Relaxed structures from a DFT study of the reaction SiH4(g) + Cl* → H* + SiH3Cl(g) (exchange with a surface group; the two bonds swap partners) at a surface Si atom on Cl-covered Si(001)-2×1, strained by +3.0% in its plane

They can include metastable forms and reference structures, such as a clean host or a free molecule. Learned potentials proposed many of the starting structures, and made any amorphous part.

A slab (Cl16H36Si113), relaxed in r2SCAN+rVV10 with the first 64 atoms held:
165
Lattice="15.836 0 0 0 15.836 0 0 0 27.5" pbc="T T F"
H 1.98 0.826 6
H 5.939 0.826 6
H 9.898 0.826 6
H 13.857 0.826 6
H 1.98 3.134 6
H 5.939 3.134 6
H 9.898 3.134 6
H 13.857 3.134 6
H 1.98 4.785 6
H 5.939 4.785 6
H 9.898 4.785 6
H 13.857 4.785 6
H 1.98 7.093 6
H 5.939 7.093 6
H 9.898 7.093 6
H 13.857 7.093 6
H 1.98 8.743 6
H 5.939 8.743 6
H 9.898 8.743 6
H 13.857 8.743 6
H 1.98 11.052 6
H 5.939 11.052 6
H 9.898 11.052 6
H 13.857 11.052 6
H 1.98 12.703 6
H 5.939 12.703 6
H 9.898 12.703 6
H 13.857 12.703 6
H 1.98 15.011 6
H 5.939 15.011 6
H 9.898 15.011 6
H 13.857 15.011 6
Si 1.98 1.98 6.942
Si 5.939 1.98 6.942
Si 9.898 1.98 6.942
Si 13.857 1.98 6.942
Si 1.98 5.939 6.942
Si 5.939 5.939 6.942
Si 9.898 5.939 6.942
Si 13.857 5.939 6.942
Si 1.98 9.898 6.942
Si 5.939 9.898 6.942
Si 9.898 9.898 6.942
Si 13.857 9.898 6.942
Si 1.98 13.857 6.942
Si 5.939 13.857 6.942
Si 9.898 13.857 6.942
Si 13.857 13.857 6.942
Si 0 1.98 8.273
Si 3.959 1.98 8.273
Si 7.918 1.98 8.273
Si 11.877 1.98 8.273
Si 0 5.939 8.273
Si 3.959 5.939 8.273
Si 7.918 5.939 8.273
Si 11.877 5.939 8.273
Si 0 9.898 8.273
Si 3.959 9.898 8.273
Si 7.918 9.898 8.273
Si 11.877 9.898 8.273
Si 0 13.857 8.273
Si 3.959 13.857 8.273
Si 7.918 13.857 8.273
Si 11.877 13.857 8.273
Si 3.991 0 9.601
Si 7.886 0 9.6
Si 11.909 0 9.6
Si 15.804 0 9.6
Si 3.991 3.959 9.601
Si 7.886 3.959 9.601
Si 11.909 3.959 9.601
Si 15.804 3.959 9.6
Si 3.991 7.918 9.601
Si 7.886 7.918 9.601
Si 11.909 7.918 9.601
Si 15.804 7.918 9.6
Si 3.991 11.877 9.601
Si 7.886 11.877 9.6
Si 11.908 11.877 9.601
Si 15.804 11.877 9.6
Si 1.979 0 10.838
Si 9.897 0 10.838
Si 1.98 3.959 10.839
Si 9.898 3.959 10.839
Si 1.98 7.918 10.839
Si 9.898 7.918 10.839
Si 1.979 11.877 10.838
Si 9.897 11.877 10.838
Si 5.938 0 11.016
Si 13.856 0 11.016
Si 5.939 3.959 11.017
Si 13.857 3.959 11.016
Si 5.939 7.918 11.017
Si 13.857 7.918 11.016
Si 5.939 11.877 11.017
Si 13.857 11.877 11.016
Si 1.979 1.979 12.124
Si 9.898 1.979 12.124
Si 1.98 5.938 12.125
Si 9.898 5.939 12.126
Si 1.979 9.898 12.124
Si 9.896 9.898 12.123
Si 1.979 13.856 12.124
Si 9.897 13.857 12.124
Si 5.938 1.979 12.391
Si 13.856 1.979 12.39
Si 5.939 5.939 12.392
Si 13.857 5.939 12.391
Si 5.939 9.898 12.392
Si 13.857 9.898 12.39
Si 5.939 13.857 12.392
Si 13.856 13.856 12.39
Si 0.114 1.98 13.596
Si 3.844 1.979 13.595
Si 8.033 1.979 13.596
Si 11.763 1.979 13.595
Si 0.115 5.938 13.596
Si 3.845 5.938 13.596
Si 8.034 5.94 13.598
Si 11.764 5.938 13.597
Si 0.114 9.897 13.596
Si 3.844 9.898 13.596
Si 8.033 9.897 13.598
Si 11.762 9.899 13.593
Si 0.114 13.857 13.596
Si 3.844 13.856 13.596
Si 8.033 13.857 13.598
Si 11.762 13.856 13.595
Si 0.759 0 14.768
Si 3.199 0 14.768
Si 8.679 0.001 14.771
Si 11.121 -0.001 14.768
Si 0.759 3.958 14.769
Si 3.2 3.959 14.767
Si 8.678 3.959 14.767
Si 11.119 3.958 14.769
Si 0.76 7.918 14.769
Si 3.201 7.918 14.766
Si 8.679 7.918 14.773
Si 11.122 7.92 14.766
Si 0.757 11.877 14.769
Si 3.199 11.877 14.769
Si 8.679 11.877 14.77
Si 11.12 11.877 14.768
Cl 0.089 -0.001 16.717
Cl 3.868 0.001 16.718
Cl 8.008 0.006 16.72
Cl 0.09 3.957 16.719
Cl 3.871 3.956 16.716
Cl 8 3.955 16.717
Cl 11.784 3.952 16.72
Cl 0.095 7.919 16.719
Cl 3.875 7.921 16.715
Cl 8.007 7.914 16.722
Cl 11.81 7.931 16.709
Cl 0.081 11.878 16.716
Cl 3.87 11.877 16.718
Cl 8.009 11.876 16.72
Cl 11.794 11.878 16.716
Cl 11.8 15.833 16.714
H 10.247 6.121 18.793
H 7.983 5.92 19.618
H 9.496 4.032 19.762
Si 9.391 5.509 19.834
H 9.83 5.965 21.174
